Relaxed structures from a DFT study of interstitial B at the perfect screw dislocation in Si (Fd-3m)

They can include metastable forms and reference structures, such as a clean host or a free molecule. Learned potentials proposed many of the starting structures, and made any amorphous part.

The defect in the dipole's cell (BSi576, charge +1), relaxed in r2SCAN:
577
Lattice="20.3435 -18.8596 1.9249 19.8426 18.8596 -1.9245 0 0 15.3992" pbc="T T T"
Si 28.891 9.822 -0.935
Si 13.284 8.967 -0.704
Si 26.658 9.076 -0.722
Si 13.279 6.611 -0.634
Si 15.503 9.773 -0.563
Si 24.413 13.011 -0.567
Si 17.765 5.875 -0.467
Si 24.441 5.926 -0.526
Si 19.983 6.682 -0.451
Si 19.975 9.039 -0.496
Si 22.196 9.844 -0.532
Si 15.503 12.132 -0.536
Si 22.191 12.203 -0.482
Si 17.723 12.932 -0.45
Si 17.792 3.521 -0.324
Si 17.702 15.287 -0.317
Si 19.913 16.104 -0.29
Si 15.734 0.365 -0.03
Si 39.057 0.387 0.02
Si 19.85 18.455 -0.035
Si 13.57 -0.451 0.05
Si 5.597 0.443 0.088
Si 28.786 0.535 0.251
Si 24.643 -3.506 0.384
Si 13.504 -2.809 0.364
Si 5.487 2.787 0.364
Si 26.866 -2.698 0.516
Si 34.553 3.534 0.451
Si 7.719 3.51 0.61
Si 11.307 -6.016 0.731
Si 11.319 -3.698 0.652
Si 7.712 5.885 0.701
Si 29.148 -6.662 0.822
B 32.646 0.949 0.755
Si 32.291 2.858 0.793
Si 30.016 6.68 0.887
Si 30.021 9.04 0.942
Si 9.928 6.655 1.043
Si 9.928 9.02 0.958
Si 9.055 -6.679 1.058
Si 31.363 -5.867 1.148
Si 31.347 -3.474 1.228
Si 27.764 6.009 1.187
Si 12.161 9.775 1.169
Si 25.547 9.852 1.248
Si 12.204 2.678 1.348
Si 27.748 3.688 1.259
Si 14.41 5.844 1.336
Si 25.546 12.216 1.308
Si 6.763 -2.662 1.386
Si 16.633 6.644 1.432
Si 23.325 6.707 1.408
Si 16.627 9.001 1.376
Si 23.321 9.065 1.376
Si 18.848 9.805 1.427
Si 14.369 12.957 1.353
Si 4.546 -3.486 1.506
Si 33.561 -2.674 1.45
Si 25.565 2.795 1.535
Si 14.425 3.486 1.488
Si 21.106 5.903 1.48
Si 18.841 12.161 1.469
Si 21.058 12.967 1.465
Si 10.286 -0.547 1.607
Si 18.916 2.734 1.633
Si 21.128 3.546 1.613
Si 21.031 15.321 1.606
Si 25.502 0.435 1.836
Si 23.337 -0.382 1.913
Si 2.198 0.417 1.914
Si 12.405 0.355 1.885
Si 18.988 0.385 1.899
Si 16.781 -0.43 1.952
Si 6.677 -0.338 2.034
Si 33.54 -0.302 1.97
Si 35.791 0.414 1.97
Si 19.156 -16.121 2.2
Si 21.369 -15.305 2.213
Si 21.279 -3.538 2.203
Si 16.832 -2.783 2.186
Si 23.49 -2.723 2.245
Si 21.347 -12.95 2.342
Si 19.091 -6.692 2.341
Si 21.31 -5.891 2.347
Si 14.62 -3.585 2.294
Si 35.678 2.746 2.317
Si 4.362 3.575 2.29
Si 16.899 -12.196 2.393
Si 23.567 -12.147 2.411
Si 16.882 -9.841 2.438
Si 23.566 -9.789 2.44
Si 19.104 -9.047 2.388
Si 14.632 -5.939 2.429
Si 14.673 -12.972 2.496
Si 25.791 -6.628 2.504
Si 10.154 -2.769 2.519
Si 12.414 -9.082 2.643
Si 25.787 -8.983 2.572
Si 12.416 -6.734 2.643
Si 28.041 -3.493 2.562
Si 28.029 -5.862 2.686
Si 8.814 2.869 2.656
Si 31.125 3.635 2.741
Si 28.833 0.57 2.798
Si 31.138 5.962 2.791
Si 8.711 0.563 2.935
Si 28.892 9.838 2.923
Si 7.935 -5.862 3.048
Si 11.06 5.85 3.035
Si 32.506 -6.728 3.074
Si 28.898 2.882 3.105
Si 13.278 9 3.142
Si 7.947 -3.493 3.163
Si 30.251 -2.76 3.196
Si 11.062 3.484 3.18
Si 13.284 6.637 3.217
Si 26.66 6.723 3.169
Si 26.662 9.08 3.155
Si 24.439 5.934 3.333
Si 19.974 9.031 3.349
Si 15.501 9.793 3.273
Si 22.194 9.837 3.314
Si 15.492 12.156 3.291
Si 24.411 12.999 3.27
Si 34.692 -3.528 3.381
Si 17.76 5.864 3.377
Si 19.979 6.675 3.393
Si 22.19 12.194 3.363
Si 17.717 12.942 3.397
Si 36.924 -2.775 3.542
Si 3.396 -2.718 3.487
Si 15.565 2.697 3.469
Si 17.782 3.51 3.52
Si 24.453 3.579 3.458
Si 17.694 15.297 3.531
Si 22.243 2.769 3.56
Si 19.907 16.108 3.562
Si 26.784 -0.335 3.699
Si 3.242 -0.379 3.829
Si 36.915 -0.428 3.831
Si 15.606 0.356 3.827
Si 22.286 0.419 3.823
Si 19.848 18.456 3.849
Si 13.38 -0.457 3.932
Si 20.098 -0.401 3.853
Si 5.407 0.436 3.905
Si 39.111 0.395 3.858
Si 32.505 0.395 3.985
Si 22.494 -16.093 4.111
Si 17.952 -3.564 4.126
Si 20.163 -2.752 4.099
Si 30.389 -0.548 4.14
Si 18.055 -15.322 4.166
Si 24.638 -3.484 4.23
Si 13.49 -2.801 4.213
Si 5.472 2.794 4.215
Si 18.018 -12.968 4.298
Si 24.688 -12.931 4.338
Si 20.238 -12.169 4.279
Si 20.226 -9.813 4.315
Si 15.759 -6.713 4.342
Si 22.441 -6.654 4.296
Si 17.976 -5.917 4.261
Si 26.859 -2.663 4.34
Si 34.525 3.511 4.303
Si 15.765 -9.067 4.381
Si 22.448 -9.012 4.351
Si 24.664 -5.847 4.385
Si 13.546 -12.206 4.476
Si 26.911 -12.15 4.504
Si 13.545 -9.86 4.526
Si 26.911 -9.796 4.513
Si 11.258 -3.521 4.466
Si 32.298 2.721 4.495
Si 7.658 3.684 4.496
Si 11.266 -5.894 4.568
Si 7.669 6.002 4.566
Si 29.148 -6.687 4.674
Si 29.141 -9.045 4.753
Si 30.002 6.715 4.763
Si 9.93 9.019 4.808
Si 30.011 9.063 4.81
Si 9.05 -6.659 4.916
Si 9.922 6.663 4.887
Si 31.4 -6.02 4.992
Si 12.161 9.765 5.047
Si 31.417 -3.699 5.056
Si 27.798 3.524 5.142
Si 27.797 5.901 5.052
Si 25.531 9.876 5.099
Si 6.774 -2.695 5.206
Si 12.214 2.649 5.225
Si 14.41 5.831 5.181
Si 16.63 8.995 5.209
Si 23.314 9.068 5.228
Si 25.531 12.229 5.162
Si 14.387 12.901 5.225
Si 4.553 -3.503 5.343
Si 33.598 -2.803 5.348
Si 14.434 3.469 5.34
Si 21.098 5.908 5.33
Si 16.633 6.638 5.274
Si 23.315 6.711 5.261
Si 18.851 9.802 5.272
Si 18.846 12.16 5.31
Si 21.066 12.969 5.31
Si 25.572 2.791 5.386
Si 21.043 15.326 5.448
Si 8.691 0.532 5.455
Si 18.907 2.738 5.48
Si 21.118 3.553 5.461
Si 25.681 0.444 5.639
Si 6.572 -0.372 5.738
Si 23.457 -0.373 5.747
Si 18.967 0.387 5.726
Si 33.678 -0.457 5.762
Si 16.778 -0.431 5.756
Si 2.207 0.415 5.818
Si 35.839 0.37 5.801
Si 12.301 0.325 5.878
Si 16.825 -2.781 6.027
Si 19.176 -16.117 6.051
Si 21.387 -15.309 6.062
Si 14.615 -3.587 6.14
Si 21.287 -3.529 6.056
Si 23.502 -2.715 6.1
Si 35.683 2.709 6.147
Si 4.361 3.573 6.148
Si 21.358 -12.954 6.192
Si 16.89 -12.2 6.248
Si 19.104 -9.045 6.242
Si 19.094 -6.689 6.195
Si 21.314 -5.884 6.198
Si 23.577 -12.153 6.262
Si 16.882 -9.844 6.292
Si 23.567 -9.798 6.289
Si 25.785 -6.656 6.347
Si 14.633 -5.94 6.271
Si 14.667 -12.994 6.359
Si 25.793 -9.018 6.415
Si 12.409 -6.717 6.448
Si 28.005 -3.507 6.379
Si 8.821 2.753 6.363
Si 12.407 -9.071 6.471
Si 28.01 -5.874 6.527
Si 10.164 -2.88 6.513
Si 31.12 3.507 6.515
Si 31.134 5.875 6.604
Si 30.35 -0.58 6.656
Si 10.267 -0.574 6.786
Si 28.884 9.838 6.783
Si 7.918 -5.858 6.909
Si 30.253 -2.892 6.893
Si 11.041 5.841 6.878
Si 32.509 -6.744 6.97
Si 7.916 -3.493 7.043
Si 11.029 3.475 7.003
Si 26.649 6.733 6.976
Si 13.286 8.955 6.99
Si 26.653 9.082 6.982
Si 28.902 2.776 7.083
Si 13.279 6.602 7.063
Si 15.512 9.745 7.123
Si 15.521 12.092 7.136
Si 24.412 13.01 7.133
Si 17.763 5.879 7.23
Si 24.436 5.93 7.177
Si 19.982 6.683 7.248
Si 19.974 9.04 7.203
Si 22.196 9.844 7.168
Si 22.19 12.203 7.217
Si 17.728 12.924 7.245
Si 34.72 -3.606 7.261
Si 3.417 -2.721 7.328
Si 15.581 2.709 7.329
Si 24.448 3.575 7.305
Si 36.924 -2.787 7.405
Si 22.236 2.768 7.403
Si 17.792 3.525 7.375
Si 17.711 15.28 7.375
Si 19.919 16.1 7.406
Si 32.374 0.328 7.583
Si 22.284 0.415 7.625
Si 3.379 -0.378 7.691
Si 20.079 -0.402 7.679
Si 26.642 -0.377 7.682
Si 36.887 -0.439 7.702
Si 15.735 0.367 7.67
Si 39.072 0.386 7.724
Si 19.86 18.451 7.665
Si 13.57 -0.449 7.751
Si 5.601 0.44 7.788
Si 20.153 -2.752 7.945
Si 28.752 0.544 7.943
Si 22.494 -16.092 7.976
Si 18.048 -15.333 8.009
Si 17.942 -3.562 7.973
Si 18.018 -12.98 8.144
Si 20.235 -12.177 8.125
Si 22.435 -6.665 8.145
Si 17.967 -5.917 8.11
Si 24.635 -3.51 8.079
Si 13.504 -2.806 8.065
Si 5.486 2.783 8.066
Si 34.522 3.474 8.126
Si 24.69 -12.932 8.199
Si 20.224 -9.822 8.164
Si 15.754 -9.074 8.231
Si 22.445 -9.021 8.199
Si 15.747 -6.718 8.193
Si 24.656 -5.868 8.23
Si 26.853 -2.703 8.206
Si 13.526 -12.216 8.321
Si 32.304 2.647 8.279
Si 7.718 3.506 8.31
Si 26.905 -12.134 8.403
Si 13.525 -9.853 8.372
Si 26.906 -9.785 8.389
Si 11.306 -6.012 8.435
Si 11.319 -3.694 8.354
Si 7.709 5.879 8.401
Si 29.141 -6.686 8.516
Si 29.142 -9.047 8.603
Si 30.015 6.674 8.593
Si 9.924 6.644 8.743
Si 9.923 9.005 8.656
Si 30.023 9.035 8.652
Si 9.052 -6.667 8.768
Si 31.362 -5.935 8.846
Si 31.363 -3.571 8.909
Si 27.761 6.01 8.888
Si 12.16 9.741 8.872
Si 12.204 2.679 9.048
Si 27.749 3.692 8.959
Si 14.41 5.844 9.038
Si 25.544 9.853 8.953
Si 25.544 12.218 9.011
Si 14.398 12.842 9.042
Si 6.764 -2.663 9.087
Si 16.633 6.643 9.133
Si 23.323 6.709 9.112
Si 16.628 8.998 9.078
Si 23.317 9.067 9.078
Si 18.848 9.803 9.128
Si 4.545 -3.487 9.206
Si 33.587 -2.829 9.181
Si 25.566 2.793 9.234
Si 14.425 3.487 9.189
Si 21.104 5.904 9.182
Si 18.841 12.158 9.169
Si 21.058 12.965 9.166
Si 10.286 -0.545 9.308
Si 18.916 2.738 9.335
Si 21.129 3.548 9.316
Si 21.031 15.319 9.306
Si 33.483 -0.482 9.477
Si 25.488 0.431 9.524
Si 23.325 -0.384 9.608
Si 2.203 0.414 9.616
Si 12.405 0.357 9.585
Si 18.988 0.387 9.6
Si 35.702 0.354 9.622
Si 16.782 -0.429 9.653
Si 6.677 -0.339 9.736
Si 19.162 -16.123 9.902
Si 21.372 -15.307 9.915
Si 21.274 -3.542 9.902
Si 16.832 -2.782 9.886
Si 23.483 -2.726 9.941
Si 21.348 -12.953 10.044
Si 19.087 -6.7 10.041
Si 21.305 -5.896 10.045
Si 14.62 -3.585 9.995
Si 35.656 2.696 9.993
Si 4.359 3.571 9.992
Si 16.882 -12.219 10.092
Si 23.565 -12.152 10.112
Si 16.875 -9.86 10.138
Si 23.562 -9.796 10.14
Si 19.097 -9.057 10.088
Si 14.632 -5.94 10.13
Si 14.658 -13.022 10.193
Si 25.779 -6.643 10.2
Si 28.013 -3.525 10.239
Si 10.153 -2.767 10.221
Si 12.414 -9.084 10.345
Si 25.781 -8.995 10.271
Si 12.417 -6.736 10.345
Si 31.158 3.467 10.335
Si 28.015 -5.888 10.378
Si 28.76 0.566 10.424
Si 8.813 2.868 10.357
Si 31.154 5.84 10.443
Si 8.711 0.563 10.638
Si 28.894 9.83 10.628
Si 11.059 5.848 10.738
Si 32.509 -6.773 10.774
Si 7.932 -5.857 10.756
Si 30.231 -2.843 10.827
Si 28.903 2.857 10.796
Si 7.945 -3.49 10.868
Si 11.061 3.483 10.882
Si 13.284 6.633 10.923
Si 26.663 6.719 10.873
Si 13.278 8.995 10.853
Si 26.663 9.077 10.858
Si 34.753 -3.684 11.047
Si 24.441 5.932 11.034
Si 15.506 9.775 10.988
Si 22.192 9.838 11.017
Si 15.501 12.131 11.013
Si 24.409 13 10.973
Si 17.758 5.868 11.082
Si 19.977 6.676 11.096
Si 19.972 9.032 11.053
Si 22.188 12.195 11.066
Si 17.719 12.935 11.101
Si 36.933 -2.799 11.238
Si 3.396 -2.719 11.188
Si 15.564 2.699 11.171
Si 17.781 3.512 11.222
Si 24.461 3.577 11.16
Si 17.697 15.292 11.234
Si 22.248 2.767 11.263
Si 19.908 16.106 11.264
Si 26.757 -0.352 11.391
Si 3.243 -0.379 11.532
Si 36.884 -0.441 11.492
Si 32.47 0.317 11.49
Si 15.607 0.357 11.528
Si 22.29 0.416 11.525
Si 39.088 0.379 11.542
Si 19.832 18.455 11.541
Si 30.335 -0.619 11.64
Si 13.381 -0.457 11.633
Si 20.1 -0.402 11.554
Si 5.408 0.437 11.607
Si 22.493 -16.096 11.815
Si 17.951 -3.569 11.826
Si 20.162 -2.754 11.799
Si 18.03 -15.348 11.86
Si 24.628 -3.495 11.925
Si 13.49 -2.8 11.913
Si 5.473 2.795 11.917
Si 18.005 -12.991 11.995
Si 24.685 -12.936 12.039
Si 20.226 -12.183 11.978
Si 20.218 -9.825 12.015
Si 15.755 -6.725 12.041
Si 22.433 -6.663 11.995
Si 17.973 -5.924 11.96
Si 26.849 -2.682 12.027
Si 34.513 3.475 11.98
Si 15.757 -9.083 12.079
Si 22.441 -9.022 12.051
Si 24.656 -5.858 12.082
Si 13.537 -12.241 12.163
Si 26.908 -12.158 12.205
Si 13.538 -9.887 12.222
Si 26.904 -9.805 12.212
Si 11.258 -3.521 12.166
Si 32.308 2.63 12.17
Si 7.658 3.685 12.197
Si 11.265 -5.896 12.268
Si 7.67 6.004 12.268
Si 29.133 -6.707 12.369
Si 30.027 6.647 12.432
Si 29.134 -9.061 12.452
Si 9.929 9.024 12.511
Si 30.023 9.014 12.493
Si 9.051 -6.665 12.619
Si 9.923 6.666 12.59
Si 31.388 -6.058 12.682
Si 31.384 -3.744 12.717
Si 27.807 5.884 12.749
Si 27.822 3.508 12.843
Si 12.158 9.777 12.753
Si 25.532 9.874 12.799
Si 6.771 -2.692 12.909
Si 12.214 2.649 12.926
Si 14.409 5.832 12.886
Si 16.628 8.999 12.929
Si 23.314 9.066 12.928
Si 25.532 12.228 12.863
Si 14.381 12.912 12.937
Si 4.552 -3.503 13.045
Si 33.622 -3.004 12.959
Si 14.433 3.469 13.042
Si 21.099 5.906 13.031
Si 16.632 6.64 12.984
Si 23.316 6.709 12.961
Si 18.85 9.803 12.976
Si 18.845 12.161 13.017
Si 21.064 12.971 13.014
Si 33.777 -0.697 13.119
Si 25.588 2.783 13.086
Si 8.691 0.533 13.157
Si 18.908 2.736 13.18
Si 21.12 3.552 13.161
Si 21.041 15.327 13.152
Si 25.69 0.437 13.344
Si 6.572 -0.37 13.441
Si 18.969 0.385 13.427
Si 16.779 -0.433 13.456
Si 23.463 -0.377 13.45
Si 35.824 0.349 13.481
Si 2.196 0.415 13.516
Si 12.3 0.325 13.579
Si 19.158 -16.131 13.747
Si 16.825 -2.783 13.726
Si 21.371 -15.318 13.762
Si 14.615 -3.592 13.839
Si 21.288 -3.532 13.757
Si 23.506 -2.719 13.801
Si 35.643 2.695 13.847
Si 4.359 3.575 13.847
Si 21.35 -12.962 13.891
Si 16.878 -12.218 13.944
Si 19.097 -9.053 13.94
Si 19.091 -6.696 13.895
Si 21.312 -5.889 13.898
Si 23.569 -12.161 13.962
Si 16.875 -9.858 13.99
Si 23.559 -9.806 13.989
Si 25.77 -6.67 14.046
Si 14.631 -5.946 13.969
Si 14.654 -13.021 14.052
Si 25.786 -9.029 14.116
Si 12.408 -6.727 14.145
Si 27.969 -3.544 14.071
Si 30.076 -0.668 14.067
Si 8.822 2.755 14.064
Si 12.407 -9.084 14.163
Si 27.995 -5.901 14.227
Si 10.164 -2.88 14.212
Si 31.161 3.453 14.257
Si 31.143 5.837 14.302
Si 10.267 -0.575 14.486
Si 7.918 -5.858 14.607
Si 30.217 -2.941 14.556
Si 32.201 -0.044 14.6
Si 11.043 5.846 14.58
Si 32.501 -6.726 14.68
Si 7.916 -3.493 14.742
Si 11.03 3.478 14.703
Si 26.656 6.726 14.671
Si 28.924 2.765 14.798
Si 34.707 -3.588 14.972
Si 3.415 -2.719 15.03
Si 15.581 2.706 15.028
Si 24.453 3.57 15.001
Si 36.92 -2.789 15.105
Si 22.24 2.765 15.1
Si 22.292 0.412 15.328
Si 3.373 -0.376 15.388
Si 20.083 -0.404 15.38
Si 26.66 -0.367 15.396
Si 36.863 -0.441 15.403
Si 20.156 -2.753 15.645
Si 22.489 -16.091 15.673
Si 18.023 -15.352 15.709
Si 17.943 -3.563 15.672
Si 18.006 -12.991 15.841
Si 20.227 -12.184 15.823
Si 22.435 -6.665 15.846
Si 17.966 -5.919 15.809
Si 24.691 -12.929 15.898
Si 20.221 -9.826 15.863
Si 15.752 -9.078 15.928
Si 22.442 -9.023 15.899
Si 15.746 -6.72 15.891
Si 24.659 -5.866 15.933
Si 13.524 -12.222 16.014
Si 26.907 -12.127 16.103
Si 13.522 -9.857 16.068
Si 26.91 -9.776 16.091
Si 29.148 -9.029 16.306
